Relaxed structures: P41212 SiO2(100) on R-3m RbSmO2(10-14)

3 cells of SiO2(100) on 4 of RbSmO2(10-14), with [001] along [1-210]; the film is strained by +4.2% and +3.6% in the plane and −0.5% along its normal. The learned potential PET-MAD placed the film on the substrate, for up to three pairs of terminations. DFT then relaxed up to 6 Å on each side of the interface, with the rest of the substrate held and the rest of the film rigid, and the same atoms of each slab alone.

The interface (152 O, 28 Rb, 48 Si and 28 Sm atoms), relaxed in r2SCAN+rVV10:
256
Lattice="7.1441 0 0 0 15.4023 0 0 0 50.4" pbc="T T F"
Rb 0.009 5.52 6.929
Rb 3.581 5.52 6.929
Rb 0.009 13.221 6.929
Rb 3.581 13.221 6.929
O 1.783 0.279 7.18
O 5.355 0.279 7.18
O 1.783 7.98 7.18
O 5.355 7.98 7.18
Sm 3.569 1.642 7.421
Sm 7.141 1.642 7.421
Sm 3.569 9.343 7.421
Sm 7.141 9.343 7.421
O 1.786 3.217 7.526
O 5.358 3.217 7.526
O 1.786 10.918 7.526
O 5.358 10.918 7.526
O 0 1.851 9.577
O 3.572 1.851 9.577
O 0 9.552 9.577
O 3.572 9.552 9.577
Sm 1.784 3.369 9.784
Sm 5.356 3.369 9.784
Rb 1.79 7.115 9.798
Rb 5.362 7.115 9.798
Sm 1.784 11.07 9.784
Sm 5.356 11.07 9.784
Rb 1.79 14.816 9.798
Rb 5.362 14.816 9.798
O -0.001 4.831 10.069
O 3.571 4.831 10.069
O -0.001 12.532 10.069
O 3.571 12.532 10.069
O 1.786 3.377 12.1
O 5.358 3.377 12.1
O 1.786 11.078 12.1
O 5.358 11.078 12.1
Rb 0 1.074 12.339
Rb 3.572 1.074 12.339
Sm 0 4.925 12.339
Sm 3.572 4.925 12.339
Rb 0 8.775 12.339
Rb 3.572 8.775 12.339
Sm 0 12.626 12.339
Sm 3.572 12.626 12.339
O 1.786 6.472 12.579
O 5.358 6.472 12.579
O 1.786 14.173 12.579
O 5.358 14.173 12.579
O 0 5.034 14.712
O 3.572 5.034 14.712
O 0 12.735 14.712
O 3.572 12.735 14.712
Rb 1.786 2.731 14.952
Rb 5.358 2.731 14.952
Sm 1.786 6.581 14.952
Sm 5.358 6.581 14.952
Rb 1.786 10.432 14.952
Rb 5.358 10.432 14.952
Sm 1.786 14.283 14.952
Sm 5.358 14.283 14.952
O 0 0.428 15.191
O 3.572 0.428 15.191
O 0 8.129 15.191
O 3.572 8.129 15.191
O 1.786 6.69 17.325
O 5.358 6.69 17.325
O 1.786 14.392 17.325
O 5.358 14.392 17.325
Sm 0 0.537 17.564
Sm 3.572 0.537 17.564
Rb 0 4.387 17.564
Rb 3.572 4.387 17.564
Sm 0 8.238 17.564
Sm 3.572 8.238 17.564
Rb 0 12.089 17.564
Rb 3.572 12.089 17.564
O 1.786 2.085 17.803
O 5.358 2.085 17.803
O 1.786 9.786 17.803
O 5.358 9.786 17.803
O 3.58 8.344 19.849
O 3.564 0.728 19.886
O 7.122 8.282 19.893
O 0.025 0.707 19.976
Sm 1.781 2.181 20.042
Sm 5.397 9.852 20.146
Sm 5.366 2.155 20.246
Sm 1.735 9.889 20.157
Rb 5.272 6.171 20.325
Rb 1.893 6.215 20.354
O 3.534 11.405 20.394
Rb 5.37 13.708 20.422
Rb 1.813 13.788 20.416
O 0.115 3.756 20.49
O 7.134 11.427 20.502
O 3.402 3.638 20.874
O 1.662 9.883 22.376
O 5.567 2.469 22.455
O 5.359 9.751 22.489
Sm 3.646 11.117 22.635
Sm 7.103 4.061 22.816
Rb 0.071 7.72 22.846
O 5.235 12.63 22.829
O 5.4 5.282 23.012
Sm 3.817 3.682 23.082
Sm 7.048 11.26 23.146
Rb 6.987 0.394 23.406
O 2.084 5.356 23.882
O 2.798 1.682 24.007
O 2.244 11.707 24.352
O 0.061 13.382 24.701
O 7.103 2.966 24.753
O 6.881 9.524 24.864
Rb 4.349 8.446 24.965
Rb 4.486 13.856 25.069
Si 1.972 5.955 25.388
O 1.521 7.544 25.368
Si 2.51 1.296 25.532
O 1.548 15.357 25.704
Si 0.711 8.893 25.936
Si 2.332 11.467 25.91
Si 0.773 13.916 26.006
Si 0.612 3.438 26.117
O 0.899 5.056 26.2
O 3.409 5.916 26.231
O 3.876 0.89 26.373
O 1.992 2.606 26.354
O 1.796 10.008 26.412
O 3.91 11.342 26.373
O 1.782 12.803 26.673
O 6.833 14.21 27.209
O 7.109 8.37 27.281
O 6.838 3.133 27.385
Si 3.969 5.801 27.772
Si 4.292 11.045 27.929
Si 4.04 0.685 27.976
O 5.104 6.935 28.023
O 4.822 9.522 28.011
O 4.586 4.335 28.052
O 5.483 12.087 28.238
O 4.498 14.55 28.216
Si 5.879 8.329 28.305
Si 5.843 13.663 28.352
Si 5.694 3.225 28.47
O 5.075 1.743 28.595
O 2.657 0.903 28.764
O 2.745 6.089 28.778
O 2.964 11.232 28.841
O 6.435 8.509 29.81
O 6.429 13.808 29.831
O 6.362 3.568 29.891
Si 2.301 1.129 30.322
Si 2.301 6.263 30.322
Si 2.301 11.397 30.322
O 1.73 2.634 30.509
O 1.73 7.768 30.509
O 1.73 12.902 30.509
O 1.114 0.065 30.611
O 1.114 5.199 30.611
O 1.114 10.333 30.611
Si 0.542 3.696 30.799
Si 0.542 8.83 30.799
Si 0.542 13.964 30.799
O 3.583 0.876 31.271
O 3.583 6.01 31.271
O 3.583 11.144 31.271
O 0.005 3.521 32.313
O 0.005 8.655 32.313
O 0.005 13.789 32.313
Si 4.112 0.699 32.787
Si 4.112 5.833 32.787
Si 4.112 10.967 32.787
O 4.677 4.327 32.977
O 4.677 9.461 32.977
O 4.677 14.596 32.977
O 5.297 1.765 33.079
O 5.297 6.899 33.079
O 5.297 12.033 33.079
Si 5.868 3.268 33.263
Si 5.868 8.402 33.263
Si 5.868 13.537 33.263
O 2.829 0.953 33.735
O 2.829 6.087 33.735
O 2.829 11.222 33.735
O 6.406 3.443 34.776
O 6.406 8.577 34.776
O 6.406 13.711 34.776
Si 2.301 1.129 35.251
Si 2.301 6.263 35.251
Si 2.301 11.397 35.251
O 1.73 2.634 35.438
O 1.73 7.768 35.438
O 1.73 12.902 35.438
O 1.114 0.065 35.54
O 1.114 5.199 35.54
O 1.114 10.333 35.54
Si 0.542 3.696 35.728
Si 0.542 8.83 35.728
Si 0.542 13.964 35.728
O 3.583 0.876 36.2
O 3.583 6.01 36.2
O 3.583 11.144 36.2
O 0.005 3.521 37.242
O 0.005 8.655 37.242
O 0.005 13.789 37.242
Si 4.112 0.699 37.716
Si 4.112 5.833 37.716
Si 4.112 10.967 37.716
O 4.677 4.327 37.906
O 4.677 9.461 37.906
O 4.677 14.596 37.906
O 5.297 1.765 38.008
O 5.297 6.899 38.008
O 5.297 12.033 38.008
Si 5.868 3.268 38.192
Si 5.868 8.402 38.192
Si 5.868 13.537 38.192
O 2.829 0.953 38.664
O 2.829 6.087 38.664
O 2.829 11.222 38.664
O 6.382 3.405 39.733
O 6.382 8.54 39.733
O 6.382 13.674 39.733
Si 2.315 1.076 40.187
Si 2.315 6.21 40.187
Si 2.315 11.344 40.187
O 1.113 0.015 40.408
O 1.71 2.567 40.407
O 1.113 5.149 40.408
O 1.71 7.701 40.407
O 1.113 10.283 40.408
O 1.71 12.835 40.407
Si 0.567 3.664 40.633
Si 0.567 8.798 40.633
Si 0.567 13.932 40.633
O 3.589 0.784 41.116
O 3.589 5.918 41.116
O 3.589 11.052 41.116
O 7.106 3.566 42.165
O 7.106 8.701 42.165
O 7.106 13.835 42.165
Si 5.627 3.246 42.608
Si 5.627 8.38 42.608
Si 5.627 13.514 42.608
Si 3.865 0.758 42.748
Si 3.865 5.892 42.748
Si 3.865 11.026 42.748
O 5.262 1.746 42.808
O 5.262 6.88 42.808
O 5.262 12.014 42.808
O 4.626 4.384 42.934
O 4.626 9.518 42.934
O 4.626 14.652 42.934
O 2.714 1.094 43.68
O 2.714 6.228 43.68
O 2.714 11.363 43.68

The strained slab of P41212 SiO2(100) alone (96 O and 48 Si atoms), relaxed in r2SCAN+rVV10:
144
Lattice="7.1441 0 0 0 15.4023 0 0 0 32" pbc="T T F"
O 6.568 8.709 6.649
O 1.333 2.448 6.938
O 1.504 12.927 6.974
O 1.858 7.816 7.532
O 1.305 5.093 7.727
Si 0.502 8.926 7.701
Si 2.242 6.361 7.84
O 1.207 10.398 7.931
Si 2.037 11.752 8.049
Si 2.055 1.474 8.101
Si 0.9 3.545 8.099
O 1.315 0.047 8.154
O 3.639 1.123 8.166
O 3.741 5.972 8.165
O 3.608 11.349 8.167
Si 0.986 13.867 8.231
O 6.576 13.824 8.645
O 6.544 3.642 8.666
O 1.748 2.703 9.218
O 0.157 8.461 9.262
O 1.712 12.846 9.3
Si 4.194 10.918 9.624
Si 4.167 0.687 9.66
Si 4.194 5.812 9.742
O 4.812 9.423 9.668
O 4.553 14.556 9.894
O 5.364 1.702 10.043
Si 5.789 13.517 10.023
Si 5.779 3.257 10.056
O 4.526 4.278 10.07
O 5.359 6.844 10.063
Si 5.956 8.372 10.111
O 5.322 11.981 10.079
O 2.791 6.144 10.502
O 2.863 0.892 10.578
O 2.925 10.982 10.622
O 6.573 3.494 11.431
O 6.558 13.79 11.424
O 6.392 8.596 11.652
Si 2.335 1.109 12.068
Si 2.335 6.243 12.068
Si 2.335 11.377 12.068
O 1.764 2.614 12.255
O 1.764 7.748 12.255
O 1.764 12.882 12.255
O 1.148 0.045 12.357
O 1.148 5.179 12.357
O 1.148 10.313 12.357
Si 0.576 3.676 12.545
Si 0.576 8.81 12.545
Si 0.576 13.945 12.545
O 3.617 0.856 13.017
O 3.617 5.99 13.017
O 3.617 11.124 13.017
O 0.039 3.501 14.059
O 0.039 8.636 14.059
O 0.039 13.77 14.059
Si 4.146 0.679 14.533
Si 4.146 5.813 14.533
Si 4.146 10.947 14.533
O 4.711 4.308 14.723
O 4.711 9.442 14.723
O 4.711 14.576 14.723
O 5.331 1.745 14.825
O 5.331 6.88 14.825
O 5.331 12.014 14.825
Si 5.902 3.249 15.009
Si 5.902 8.383 15.009
Si 5.902 13.517 15.009
O 2.863 0.933 15.481
O 2.863 6.068 15.481
O 2.863 11.202 15.481
O 6.44 3.423 16.522
O 6.44 8.557 16.522
O 6.44 13.692 16.522
Si 2.335 1.109 16.997
Si 2.335 6.243 16.997
Si 2.335 11.377 16.997
O 1.764 2.614 17.184
O 1.764 7.748 17.184
O 1.764 12.882 17.184
O 1.148 0.045 17.286
O 1.148 5.179 17.286
O 1.148 10.313 17.286
Si 0.576 3.676 17.474
Si 0.576 8.81 17.474
Si 0.576 13.945 17.474
O 3.617 0.856 17.946
O 3.617 5.99 17.946
O 3.617 11.124 17.946
O 0.039 3.501 18.988
O 0.039 8.636 18.988
O 0.039 13.77 18.988
Si 4.146 0.679 19.462
Si 4.146 5.813 19.462
Si 4.146 10.947 19.462
O 4.711 4.308 19.651
O 4.711 9.442 19.651
O 4.711 14.576 19.651
O 5.331 1.745 19.754
O 5.331 6.88 19.754
O 5.331 12.014 19.754
Si 5.902 3.249 19.938
Si 5.902 8.383 19.938
Si 5.902 13.517 19.938
O 2.863 0.933 20.41
O 2.863 6.068 20.41
O 2.863 11.202 20.41
O 6.416 3.386 21.479
O 6.416 8.52 21.479
O 6.416 13.654 21.479
Si 2.349 1.056 21.933
Si 2.349 6.19 21.933
Si 2.349 11.324 21.933
O 1.744 2.547 22.153
O 1.147 5.129 22.154
O 1.744 7.681 22.153
O 1.147 10.263 22.154
O 1.744 12.815 22.153
O 1.147 15.398 22.154
Si 0.601 3.644 22.379
Si 0.601 8.778 22.379
Si 0.601 13.913 22.379
O 3.623 0.764 22.862
O 3.623 5.898 22.862
O 3.623 11.032 22.862
O 7.14 3.547 23.911
O 7.14 8.681 23.911
O 7.14 13.815 23.911
Si 5.661 3.226 24.354
Si 5.661 8.36 24.354
Si 5.661 13.494 24.354
Si 3.899 0.738 24.494
Si 3.899 5.872 24.494
Si 3.899 11.006 24.494
O 5.296 1.726 24.555
O 5.296 6.86 24.555
O 5.296 11.994 24.555
O 4.66 4.364 24.68
O 4.66 9.498 24.68
O 4.66 14.632 24.68
O 2.748 1.075 25.426
O 2.748 6.209 25.426
O 2.748 11.343 25.426

The interface (152 O, 28 Rb, 48 Si and 28 Sm atoms), relaxed in r2SCAN+rVV10:
256
Lattice="7.1441 0 0 0 15.4023 0 0 0 51.84" pbc="T T F"
Rb 0.009 5.52 6.65
Rb 3.581 5.52 6.65
Rb 0.009 13.221 6.65
Rb 3.581 13.221 6.65
O 1.783 0.279 6.901
O 5.355 0.279 6.901
O 1.783 7.98 6.901
O 5.355 7.98 6.901
Sm 3.569 1.642 7.142
Sm 7.141 1.642 7.142
Sm 3.569 9.343 7.142
Sm 7.141 9.343 7.142
O 1.786 3.217 7.246
O 5.358 3.217 7.246
O 1.786 10.918 7.246
O 5.358 10.918 7.246
O 0 1.851 9.298
O 3.572 1.851 9.298
O 0 9.552 9.298
O 3.572 9.552 9.298
Sm 1.784 3.369 9.505
Sm 5.356 3.369 9.505
Rb 1.79 7.115 9.519
Rb 5.362 7.115 9.519
Sm 1.784 11.07 9.505
Sm 5.356 11.07 9.505
Rb 1.79 14.816 9.519
Rb 5.362 14.816 9.519
O -0.001 4.831 9.79
O 3.571 4.831 9.79
O -0.001 12.532 9.79
O 3.571 12.532 9.79
O 1.786 3.377 11.821
O 5.358 3.377 11.821
O 1.786 11.078 11.821
O 5.358 11.078 11.821
Rb 0 1.074 12.06
Rb 3.572 1.074 12.06
Sm 0 4.925 12.06
Sm 3.572 4.925 12.06
Rb 0 8.775 12.06
Rb 3.572 8.775 12.06
Sm 0 12.626 12.06
Sm 3.572 12.626 12.06
O 1.786 6.472 12.3
O 5.358 6.472 12.3
O 1.786 14.173 12.3
O 5.358 14.173 12.3
O 0 5.034 14.433
O 3.572 5.034 14.433
O 0 12.735 14.433
O 3.572 12.735 14.433
Rb 1.786 2.731 14.672
Rb 5.358 2.731 14.672
Sm 1.786 6.581 14.672
Sm 5.358 6.581 14.672
Rb 1.786 10.432 14.672
Rb 5.358 10.432 14.672
Sm 1.786 14.283 14.672
Sm 5.358 14.283 14.672
O 0 0.428 14.912
O 3.572 0.428 14.912
O 0 8.129 14.912
O 3.572 8.129 14.912
O 1.786 6.69 17.045
O 5.358 6.69 17.045
O 1.786 14.392 17.045
O 5.358 14.392 17.045
Sm 0 0.537 17.285
Sm 3.572 0.537 17.285
Rb 0 4.387 17.285
Rb 3.572 4.387 17.285
Sm 0 8.238 17.285
Sm 3.572 8.238 17.285
Rb 0 12.089 17.285
Rb 3.572 12.089 17.285
O 1.786 2.085 17.524
O 5.358 2.085 17.524
O 1.786 9.786 17.524
O 5.358 9.786 17.524
O 0.004 0.652 19.644
O 3.581 0.659 19.648
O 3.568 8.329 19.646
O 7.142 8.325 19.643
Sm 1.797 2.172 19.908
Sm 5.366 2.177 19.901
Sm 1.792 9.843 19.906
Sm 5.342 9.838 19.912
Rb 1.798 13.776 19.874
Rb 5.346 13.77 19.86
Rb 1.824 6.093 20.015
Rb 5.331 6.082 19.994
O 3.565 11.391 20.107
O 7.137 11.43 20.132
O 0.024 3.785 20.17
O 3.578 3.698 20.257
O 1.71 2.283 22.205
O 5.474 2.29 22.18
O 1.742 10.018 22.219
O 5.378 10.02 22.238
Sm 7.133 11.605 22.348
Sm 0.015 3.874 22.425
Sm 3.561 11.62 22.444
O 1.748 13.081 22.547
O 5.367 13.067 22.515
Sm 3.614 3.732 22.591
Rb 7.139 0.051 22.741
O 5.357 5.277 22.696
Rb 3.59 0.038 22.754
O 1.848 5.3 22.791
Rb 0.027 7.75 23.019
Rb 3.567 7.86 23.088
O 3.686 2.208 24.499
O 3.436 11.268 24.724
O 2.119 8.336 25.85
Si 3.401 2.039 26.003
Si 3.287 11.764 26.164
O 2.39 0.654 26.298
O 2.685 13.353 26.366
Si 1.45 4.339 26.465
O 2.681 3.288 26.75
Si 1.986 14.657 26.824
O 1.963 5.849 26.904
O 4.677 1.657 26.959
O 4.355 6.995 26.982
Si 2.74 7.235 26.957
O 4.681 11.848 27.006
Si 1.706 9.358 27.11
O 2.24 10.86 27.053
O 0.148 9.413 27.526
O 0.412 3.914 27.671
O 0.765 14.523 27.8
O 2.393 8.312 28.183
Si 4.988 1.853 28.521
Si 4.98 6.954 28.499
Si 5.014 12.125 28.544
O 6.198 5.914 28.679
O 5.553 13.657 28.66
O 6.212 0.833 28.879
O 5.361 3.365 28.937
Si 6.641 4.363 28.904
Si 6.721 14.721 28.935
O 5.375 8.454 28.952
Si 6.561 9.54 28.968
O 6.095 11.08 29.113
O 3.675 1.415 29.366
O 3.752 6.454 29.407
O 3.66 11.934 29.398
O 0.235 4.196 30.34
O 0.28 9.262 30.296
O 0.216 14.42 30.369
Si 3.197 1.335 30.905
Si 3.197 6.469 30.905
Si 3.197 11.603 30.905
O 2.626 4.964 31.092
O 2.626 10.098 31.092
O 2.626 15.232 31.092
O 2.01 2.398 31.194
O 2.01 7.533 31.194
O 2.01 12.667 31.194
Si 1.438 3.901 31.382
Si 1.438 9.036 31.382
Si 1.438 14.17 31.382
O 4.48 1.588 31.854
O 4.48 6.722 31.854
O 4.48 11.856 31.854
O 0.902 4.076 32.896
O 0.902 9.21 32.896
O 0.902 14.345 32.896
Si 5.008 1.764 33.37
Si 5.008 6.899 33.37
Si 5.008 12.033 33.37
O 5.573 3.27 33.56
O 5.573 8.404 33.56
O 5.573 13.539 33.56
O 6.193 0.698 33.662
O 6.193 5.832 33.662
O 6.193 10.966 33.662
Si 6.764 4.329 33.846
Si 6.764 9.463 33.846
Si 6.764 14.597 33.846
O 3.725 1.51 34.318
O 3.725 6.644 34.318
O 3.725 11.778 34.318
O 0.158 4.154 35.36
O 0.158 9.289 35.36
O 0.158 14.423 35.36
Si 3.197 1.335 35.834
Si 3.197 6.469 35.834
Si 3.197 11.603 35.834
O 2.626 4.964 36.021
O 2.626 10.098 36.021
O 2.626 15.232 36.021
O 2.01 2.398 36.123
O 2.01 7.533 36.123
O 2.01 12.667 36.123
Si 1.438 3.901 36.311
Si 1.438 9.036 36.311
Si 1.438 14.17 36.311
O 4.48 1.588 36.783
O 4.48 6.722 36.783
O 4.48 11.856 36.783
O 0.902 4.076 37.825
O 0.902 9.21 37.825
O 0.902 14.345 37.825
Si 5.008 1.764 38.299
Si 5.008 6.899 38.299
Si 5.008 12.033 38.299
O 5.573 3.27 38.489
O 5.573 8.404 38.489
O 5.573 13.539 38.489
O 6.193 0.698 38.591
O 6.193 5.832 38.591
O 6.193 10.966 38.591
Si 6.764 4.329 38.775
Si 6.764 9.463 38.775
Si 6.764 14.597 38.775
O 3.725 1.51 39.247
O 3.725 6.644 39.247
O 3.725 11.778 39.247
O 0.085 4.138 40.314
O 0.085 9.272 40.314
O 0.085 14.406 40.314
Si 3.062 1.269 40.686
Si 3.062 6.404 40.686
Si 3.062 11.538 40.686
O 2.575 4.881 40.769
O 2.575 10.015 40.769
O 2.575 15.149 40.769
O 1.887 2.329 40.95
O 1.887 7.463 40.95
O 1.887 12.597 40.95
Si 1.403 3.857 41.217
Si 1.403 8.992 41.217
Si 1.403 14.126 41.217
O 4.218 1.468 41.832
O 4.218 6.603 41.832
O 4.218 11.737 41.832
Si 5.469 1.854 42.692
Si 5.469 6.988 42.692
Si 5.469 12.122 42.692
O 1.061 4.061 42.761
O 1.061 9.195 42.761
O 1.061 14.329 42.761
O 5.704 3.375 42.916
O 5.704 8.509 42.916
O 5.704 13.643 42.916
O 6.415 0.737 43.176
O 6.415 5.871 43.176
O 6.415 11.005 43.176
Si 6.903 4.327 43.732
Si 6.903 9.461 43.732
Si 6.903 14.595 43.732
O 6.938 4.138 45.231
O 6.938 9.272 45.231
O 6.938 14.406 45.231

The strained slab of P41212 SiO2(100) alone (96 O and 48 Si atoms), relaxed in r2SCAN+rVV10:
144
Lattice="7.1441 0 0 0 15.4023 0 0 0 34.56" pbc="T T F"
O 3.548 1.818 6.854
O 3.42 11.732 6.951
O 2.171 8.431 8.243
Si 3.418 1.857 8.357
Si 3.321 11.95 8.443
O 2.778 13.537 8.921
O 2.891 3.401 8.967
O 2.243 0.838 9.081
O 2.049 5.999 9.328
Si 2.874 7.441 9.329
O 2.238 11.004 9.32
Si 1.923 14.737 9.345
O 4.68 1.621 9.392
O 4.433 7 9.426
O 4.669 11.873 9.413
Si 1.907 4.454 9.489
Si 1.771 9.508 9.472
O 0.244 9.436 9.998
O 0.653 14.469 10.236
O 0.647 3.97 10.284
O 2.565 8.494 10.56
Si 5 1.816 10.938
Si 4.97 12.117 10.949
Si 5.02 6.985 10.954
O 6.225 5.902 11.103
O 5.479 13.653 11.193
O 5.44 3.354 11.254
O 6.192 0.817 11.377
Si 6.655 4.381 11.405
O 5.457 8.45 11.413
Si 6.615 9.581 11.405
Si 6.678 14.683 11.409
O 6.081 11.091 11.528
O 3.676 1.52 11.827
O 3.641 11.892 11.842
O 3.779 6.462 11.855
O 0.213 4.219 12.841
O 0.3 9.298 12.759
O 0.227 14.436 12.835
Si 3.213 1.358 13.364
Si 3.213 6.492 13.364
Si 3.213 11.626 13.364
O 2.643 4.987 13.551
O 2.643 10.121 13.551
O 2.643 15.255 13.551
O 2.027 2.422 13.653
O 2.027 7.556 13.653
O 2.027 12.69 13.653
Si 1.454 3.925 13.841
Si 1.454 9.059 13.841
Si 1.454 14.193 13.841
O 4.496 1.611 14.313
O 4.496 6.745 14.313
O 4.496 11.879 14.313
O 0.918 4.1 15.355
O 0.918 9.234 15.355
O 0.918 14.368 15.355
Si 5.025 1.788 15.829
Si 5.025 6.922 15.829
Si 5.025 12.056 15.829
O 5.59 3.294 16.018
O 5.59 8.428 16.018
O 5.59 13.562 16.018
O 6.209 0.722 16.121
O 6.209 5.856 16.121
O 6.209 10.99 16.121
Si 6.781 4.353 16.305
Si 6.781 9.487 16.305
Si 6.781 14.621 16.305
O 3.741 1.534 16.777
O 3.741 6.668 16.777
O 3.741 11.802 16.777
O 0.174 4.178 17.819
O 0.174 9.312 17.819
O 0.174 14.446 17.819
Si 3.213 1.358 18.293
Si 3.213 6.492 18.293
Si 3.213 11.626 18.293
O 2.643 4.987 18.48
O 2.643 10.121 18.48
O 2.643 15.255 18.48
O 2.027 2.422 18.582
O 2.027 7.556 18.582
O 2.027 12.69 18.582
Si 1.454 3.925 18.77
Si 1.454 9.059 18.77
Si 1.454 14.193 18.77
O 4.496 1.611 19.242
O 4.496 6.745 19.242
O 4.496 11.879 19.242
O 0.918 4.1 20.284
O 0.918 9.234 20.284
O 0.918 14.368 20.284
Si 5.025 1.788 20.758
Si 5.025 6.922 20.758
Si 5.025 12.056 20.758
O 5.59 3.294 20.948
O 5.59 8.428 20.948
O 5.59 13.562 20.948
O 6.209 0.722 21.05
O 6.209 5.856 21.05
O 6.209 10.99 21.05
Si 6.781 4.353 21.234
Si 6.781 9.487 21.234
Si 6.781 14.621 21.234
O 3.741 1.534 21.706
O 3.741 6.668 21.706
O 3.741 11.802 21.706
O 0.102 4.161 22.773
O 0.102 9.295 22.773
O 0.102 14.429 22.773
Si 3.078 1.293 23.145
Si 3.078 6.427 23.145
Si 3.078 11.561 23.145
O 2.591 4.904 23.228
O 2.591 10.039 23.228
O 2.591 15.173 23.228
O 1.903 2.352 23.409
O 1.903 7.486 23.409
O 1.903 12.62 23.409
Si 1.419 3.881 23.676
Si 1.419 9.015 23.676
Si 1.419 14.149 23.676
O 4.235 1.492 24.29
O 4.235 6.626 24.29
O 4.235 11.76 24.29
Si 5.486 1.877 25.151
O 1.077 4.084 25.22
Si 5.486 7.011 25.151
O 1.077 9.219 25.22
Si 5.486 12.146 25.151
O 1.077 14.353 25.22
O 5.721 3.398 25.375
O 5.721 8.532 25.375
O 5.721 13.666 25.375
O 6.431 0.76 25.635
O 6.431 5.894 25.635
O 6.431 11.028 25.635
Si 6.919 4.351 26.191
Si 6.919 9.485 26.191
Si 6.919 14.619 26.191
O 6.954 4.162 27.69
O 6.954 9.296 27.69
O 6.954 14.43 27.69
